Relaxed point defects in Zr6Ga2C (P21/c)

Each is one defect in a periodic cell, named by the atoms that it adds and removes. Nearby atoms may have rearranged, and its site needn't be the most stable one. Unless it was free, the lattice is the bulk crystal's, which may come from another functional.

Hg in place of one Zr atom (C8Ga16HgZr47, net moment 4.8 μB), relaxed in r2SCAN:
72
Lattice="-11.5834 0 0.0138 -5.5952 7.0729 8.7165 22.7737 0 -17.4467" pbc="T T T"
Zr 10.571 0.148 -15.241
Zr 16.341 0.205 -15.209
Zr 7.537 1.406 -13.495
Zr 13.342 1.436 -13.475
C 19.966 3.508 -13.108
Zr 10.347 2.339 -12.699
Zr 16.13 2.359 -12.699
Ga 8.86 0.796 -10.942
Ga 14.651 0.796 -10.941
Zr 13.531 3.344 -10.867
Ga 16.724 4.321 -10.875
Zr 7.77 3.353 -10.843
Ga 10.884 4.321 -10.842
Zr 15.14 5.799 -9.163
Zr 4.772 2.098 -9.146
Zr 10.536 2.123 -9.132
Zr 9.385 5.943 -9.138
C 11.4 0.012 -8.725
C 17.051 6.98 -8.711
Zr 1.758 1.195 -8.305
Zr 7.555 1.188 -8.315
Zr 6.401 4.904 -8.28
Zr 12.179 4.969 -8.278
Ga 0.247 2.749 -6.568
Ga 6.053 2.745 -6.575
Zr 3.408 3.719 -6.587
Zr 9.228 3.807 -6.6
Zr -0.825 0.184 -6.498
Zr 4.981 0.19 -6.481
Ga 2.329 6.274 -6.488
Ga 8.074 6.343 -6.518
Zr -3.826 1.446 -4.771
Zr 1.935 1.433 -4.782
Zr 6.651 4.754 -4.779
Zr 0.834 4.717 -4.749
C 2.795 3.549 -4.358
C 8.603 3.553 -4.368
Zr 4.757 2.389 -3.979
Zr -1.04 2.334 -3.938
Zr 3.633 5.663 -3.937
Zr 9.443 5.658 -3.921
Ga 3.337 0.751 -2.36
Ga -2.532 0.783 -2.195
Zr 2.188 3.302 -2.155
Ga 5.34 4.351 -2.158
Zr 0.649 6.852 -2.211
Zr 6.429 6.892 -2.222
Zr -3.615 3.343 -2.123
Ga -0.449 4.283 -2.099
Zr -6.573 2.138 -0.493
Zr -0.772 2.024 -0.403
Zr -1.929 5.893 -0.391
Zr 3.851 5.903 -0.413
C -5.846 0.02 0.015
C 0.019 7.059 0.014
Zr -3.847 1.156 0.408
Zr 0.871 4.949 0.439
Zr -4.945 4.964 0.42
Hg -9.312 1.513 0.531
Ga -5.322 2.752 2.12
Zr -2.198 3.697 2.095
Ga -11.162 2.743 2.156
Zr -7.931 3.785 2.163
Ga -3.254 6.284 2.224
Ga -9.052 6.303 2.251
Zr -10.528 4.707 3.969
Zr -4.753 4.719 3.963
C -8.584 3.558 4.367
Zr -1.959 5.597 4.751
Zr -7.732 5.669 4.802
Zr -10.762 6.864 6.52
Zr -4.898 6.862 6.61

Hg in place of one Ga atom (C8Ga15HgZr48, net moment 8.5 μB), relaxed in r2SCAN:
72
Lattice="-11.5834 0 0.0138 -5.5952 7.0729 8.7165 22.7737 0 -17.4467" pbc="T T T"
Zr 10.556 0.212 -15.232
Zr 16.349 0.201 -15.221
Zr 7.551 1.47 -13.573
Zr 13.337 1.419 -13.504
C 14.179 3.534 -13.077
Zr 10.368 2.39 -12.705
Zr 16.131 2.367 -12.69
Hg 8.853 0.737 -10.972
Ga 14.669 0.785 -10.958
Zr 13.556 3.337 -10.856
Ga 16.706 4.328 -10.856
Zr 7.759 3.402 -10.845
Ga 10.917 4.317 -10.84
Zr 4.735 2.135 -9.13
Zr 10.576 2.116 -9.101
Zr 9.433 5.896 -9.121
Zr 15.221 5.899 -9.132
C 5.582 0.007 -8.723
C 11.385 7.072 -8.722
Zr 1.768 1.182 -8.303
Zr 7.514 1.171 -8.294
Zr 6.428 4.964 -8.284
Zr 12.226 4.965 -8.291
Ga 0.271 2.754 -6.569
Ga 6.054 2.751 -6.581
Zr 3.42 3.716 -6.589
Zr 9.216 3.731 -6.591
Zr -0.808 0.195 -6.47
Zr 4.948 0.203 -6.502
Ga 2.333 6.284 -6.493
Ga 8.127 6.288 -6.498
Zr -3.838 1.421 -4.778
Zr 1.952 1.421 -4.777
Zr 6.65 4.71 -4.759
Zr 0.856 4.713 -4.749
C -2.987 3.529 -4.354
C 2.801 3.519 -4.359
Zr 4.755 2.347 -3.963
Zr -1.043 2.361 -3.953
Zr 3.679 5.599 -4.001
Zr 9.434 5.643 -3.947
Ga -2.527 0.783 -2.229
Ga 3.257 0.784 -2.232
Zr 0.523 6.905 -2.226
Zr 6.455 6.859 -2.199
Zr -3.626 3.332 -2.135
Zr 2.182 3.345 -2.131
Ga -0.458 4.322 -2.127
Ga 5.328 4.32 -2.138
Zr -6.635 2.107 -0.422
Zr -0.843 2.117 -0.431
Zr -1.97 5.883 -0.394
Zr 3.868 5.845 -0.34
C -0.002 0.003 -0.006
C -5.793 7.065 0.025
Zr -9.634 1.181 0.407
Zr -3.842 1.183 0.402
Zr -4.932 4.949 0.43
Zr 0.833 4.973 0.423
Ga -11.104 2.762 2.133
Ga -5.352 2.757 2.125
Zr -7.977 3.717 2.149
Zr -2.152 3.752 2.129
Ga -9.046 6.283 2.243
Ga -3.269 6.291 2.238
Zr -10.537 4.718 3.973
Zr -4.742 4.714 3.965
C -14.373 3.541 4.376
Zr -7.747 5.645 4.79
Zr -1.943 5.657 4.776
Zr -10.751 6.872 6.51
Zr -4.964 6.869 6.5

Hg in place of one C atom (C7Ga16HgZr48, net moment 2.6 μB), relaxed in r2SCAN:
72
Lattice="-11.5834 0 0.0138 -5.5952 7.0729 8.7165 22.7737 0 -17.4467" pbc="T T T"
Zr 16.335 0.203 -15.261
Zr 10.464 0.149 -15.04
Zr 7.552 1.389 -13.491
Zr 13.335 1.442 -13.513
C 19.969 3.512 -13.106
C 14.205 3.525 -13.023
Zr 10.337 2.339 -12.659
Zr 16.125 2.314 -12.647
Ga 8.858 0.771 -10.906
Ga 14.602 0.791 -10.933
Zr 7.77 3.315 -10.891
Zr 13.487 3.326 -10.846
Ga 10.85 4.335 -10.832
Ga 16.758 4.325 -10.821
Zr 4.717 2.047 -9.124
Zr 10.488 2.129 -9.104
Zr 15.17 5.735 -9.088
Zr 9.392 5.996 -9.125
Hg 6.307 7.001 -8.792
C 11.357 0.012 -8.715
Zr 1.718 1.185 -8.334
Zr 7.511 1.156 -8.29
Zr 12.206 4.959 -8.307
Zr 6.603 4.356 -8.227
Ga 0.268 2.75 -6.587
Zr 3.393 3.734 -6.574
Ga 8.034 6.37 -6.62
Zr 9.327 3.867 -6.541
Ga 2.289 6.275 -6.499
Zr 4.97 0.043 -6.444
Zr -0.786 0.139 -6.437
Ga 5.899 2.561 -6.439
Zr -3.807 1.475 -4.774
Zr 1.981 1.459 -4.838
Zr 6.627 4.723 -4.832
Zr 0.793 4.763 -4.783
C 2.776 3.579 -4.381
C 8.59 3.588 -4.369
Zr -1.032 2.389 -3.922
Zr 4.736 2.356 -3.937
Zr 3.598 5.68 -3.924
Zr 9.401 5.704 -3.933
Ga -2.465 0.776 -2.155
Ga 3.167 0.811 -2.237
Zr -3.667 3.313 -2.162
Zr 2.118 3.378 -2.221
Ga -0.476 4.384 -2.158
Ga 5.322 4.363 -2.177
Zr 0.635 6.882 -2.215
Zr 6.37 6.915 -2.235
Zr -6.55 2.11 -0.512
Zr -0.894 2.34 -0.407
Zr 3.828 5.847 -0.372
Zr -1.958 5.883 -0.394
C -0.014 7.039 0.023
Zr -3.795 1.134 0.365
Zr 0.855 4.948 0.448
Zr -4.941 4.971 0.404
Zr -9.169 1.898 0.653
Ga -5.229 2.708 2.07
Zr -2.222 3.753 2.133
Ga -11.287 2.699 2.178
Ga -3.304 6.297 2.221
Zr -7.712 3.914 2.299
Ga -9.068 6.318 2.29
Zr -10.509 4.649 3.948
Zr -4.791 4.659 3.885
Zr -2.017 5.646 4.783
Zr -7.79 5.648 4.883
Zr -5.064 6.871 5.947
Zr -10.734 6.852 6.488
C -11.375 7.065 8.691
